Relaxed structures from a DFT study of interstitial O in Y2O3 (Ia-3)

They can include metastable forms, forms that only their symmetry keeps from distorting, and reference structures, such as a clean host or a free molecule. Many lattices were held, and may come from another functional. Learned potentials proposed many of the starting structures, and made any amorphous part.

A supercell with the defect (97 O and 64 Y atoms, charge +2), relaxed in r2SCAN:
161
Lattice="0 -10.6089 -10.6089 -10.6089 10.6089 0 10.6089 0 -10.6089" pbc="T T T"
Y 5.303 -5.307 -21.193
O 6.798 -6.676 -20.162
O 9.581 -9.121 -19.831
O 1.368 -1.05 -19.719
Y 7.618 -5.299 -18.562
Y -2.308 -0.002 -18.562
Y 5.317 -2.632 -18.229
Y 0.012 2.659 -18.221
O 9.24 -6.352 -17.413
O 3.921 -4.203 -17.415
O 1.496 1.084 -17.373
O 6.352 -6.786 -17.286
O 1.033 -3.801 -17.293
O -1.036 -1.498 -17.293
O 6.797 -3.907 -16.962
O 3.81 -1.248 -16.971
O -1.455 1.373 -16.96
Y 7.963 -7.615 -15.918
Y -0.008 -5.287 -15.918
Y 5.309 -5.29 -15.923
Y 2.648 -2.968 -15.923
Y -2.653 -2.33 -15.921
Y 0.005 -0.015 -15.918
Y 5.366 -0.068 -15.803
Y 2.552 2.373 -15.784
O 3.809 -6.67 -14.89
O -1.502 -3.935 -14.866
O 9.115 -3.925 -14.867
O 1.498 -1.367 -14.866
O -3.808 1.367 -14.888
O 4.253 -3.782 -14.552
O -4.256 -1.518 -14.546
O 6.365 -1.502 -14.518
O 1.017 1.496 -14.516
O -1.035 3.813 -14.537
O 3.923 -9.567 -14.429
O 6.684 -6.344 -14.43
O 1.375 -4.25 -14.449
O -1.375 -1.05 -14.445
O 3.916 1.06 -14.446
Y 5.304 -7.956 -13.626
Y -0.001 -2.652 -13.607
Y 2.99 -5.296 -13.294
Y -2.992 -0.009 -13.291
Y -2.31 5.304 -13.271
Y -2.309 -5.3 -13.246
Y 2.306 -0.007 -13.241
Y 7.638 -0.01 -13.215
Y 0.015 -7.96 -12.9
Y -5.293 -2.659 -12.911
Y 5.292 -2.644 -12.916
Y -0.01 2.657 -12.902
O 1.38 -6.337 -12.111
O -3.931 -4.279 -12.104
O 6.683 -4.238 -12.124
O -6.686 -1.063 -12.12
O 3.93 -1.028 -12.102
O -1.376 1.029 -12.115
O 1.363 4.255 -12.075
O 4.265 -6.794 -12.005
O -1.045 -3.815 -11.993
O 1.043 -1.495 -11.989
O -4.272 1.484 -11.999
O 6.352 1.497 -11.967
O -1.046 6.796 -11.977
O 4.256 3.81 -11.947
O 3.803 -3.914 -11.68
O -3.805 -1.391 -11.672
O -1.497 3.924 -11.656
O 1.496 -9.235 -11.649
O -1.491 -6.681 -11.648
O 6.794 -1.375 -11.643
O 1.49 1.377 -11.648
Y 2.615 -7.585 -10.654
Y 5.292 -5.253 -10.672
Y -5.295 -0.059 -10.664
Y -2.612 2.276 -10.658
Y -0.004 -5.295 -10.605
Y -2.645 -3 -10.606
Y -7.968 -2.333 -10.632
Y 2.648 -2.307 -10.606
Y 0.006 -0.011 -10.605
Y 5.306 0.004 -10.589
Y 10.593 0.002 -10.62
Y 7.958 2.32 -10.587
Y 2.648 2.986 -10.58
Y -0.003 5.296 -10.608
Y -2.652 7.631 -10.628
O 1.502 -3.929 -9.564
O -1.497 -1.38 -9.565
O -6.82 1.359 -9.569
O 3.813 1.372 -9.554
O -3.792 3.943 -9.611
O 1.478 6.681 -9.567
O -1.49 9.229 -9.567
O 1.051 -6.795 -9.231
O -4.258 -3.792 -9.226
O -6.37 -1.501 -9.248
O 4.262 -1.509 -9.228
O -3.917 1.002 -9.191
O -1.048 1.488 -9.232
O 1.027 3.817 -9.215
O -6.686 4.29 -9.199
O -4.255 6.797 -9.244
O -1.375 -4.261 -9.12
O 1.378 -1.046 -9.118
O 6.688 1.046 -9.099
O 3.921 4.261 -9.088
O -1.389 6.345 -9.1
Y -5.291 2.649 -8.661
Y 0.003 -2.655 -8.305
Y 5.306 2.653 -8.284
Y -0.01 7.951 -8.301
Y 2.317 -5.305 -7.96
Y -7.683 -0.057 -8.04
Y -2.307 -0.005 -7.958
Y 2.995 -0.005 -7.954
Y -2.964 5.35 -8.019
Y 2.305 5.311 -7.951
Y -0.01 2.643 -7.611
Y -5.317 7.941 -7.615
O -3.931 -1.014 -6.772
O 1.377 1.048 -6.805
O -1.495 4.215 -6.766
O -6.674 6.313 -6.766
O -3.924 9.523 -6.804
O 1.05 -3.812 -6.688
O -1.044 -1.501 -6.688
O 4.26 1.484 -6.676
O -4.227 3.455 -6.727
O -6.023 1.821 -6.55
O -5.662 3.244 -6.455
O 3.809 -1.397 -6.351
O -1.475 1.352 -6.33
O -9.114 3.939 -6.332
O 1.455 3.934 -6.348
O -3.825 6.588 -6.348
Y -0.01 -5.292 -5.306
Y -2.626 -2.315 -5.307
Y 0.021 -0.02 -5.309
Y 5.299 -0.011 -5.311
Y 2.646 2.312 -5.31
Y -7.983 7.618 -5.305
Y -2.533 2.908 -5.17
Y -5.369 5.381 -5.179
O 1.496 -1.383 -4.254
O -3.803 1.358 -4.21
O -6.86 3.959 -4.145
O 1.036 1.49 -3.927
O -1.007 3.819 -3.896
O -3.93 4.233 -3.856
O -6.361 6.808 -3.908
O -1.374 -1.042 -3.806
O -9.24 6.354 -3.802
Y -0.004 -2.652 -2.986
Y -5.319 2.656 -2.954
Y 2.309 0 -2.661
Y -7.657 5.322 -2.587
O -1.373 1.05 -1.482
O -9.568 9.117 -1.373
O -6.789 6.687 -1.025
